Relaxed structures: bilayer MoO3

The layers stand free in vacuum.

One layer alone (2 Mo and 6 O atoms), relaxed in r2SCAN+rVV10:
8
Lattice="3.6686 0 0 0 3.8917 0 0 0 29.16" pbc="T T F"
O 2.751 1.813 14.926
Mo 2.751 1.656 16.584
O 2.751 3.813 16.814
O 0.917 1.951 17.126
O 2.751 1.94 18.971
O 0.917 0.079 19.283
Mo 0.917 2.235 19.513
O 0.917 2.08 21.171
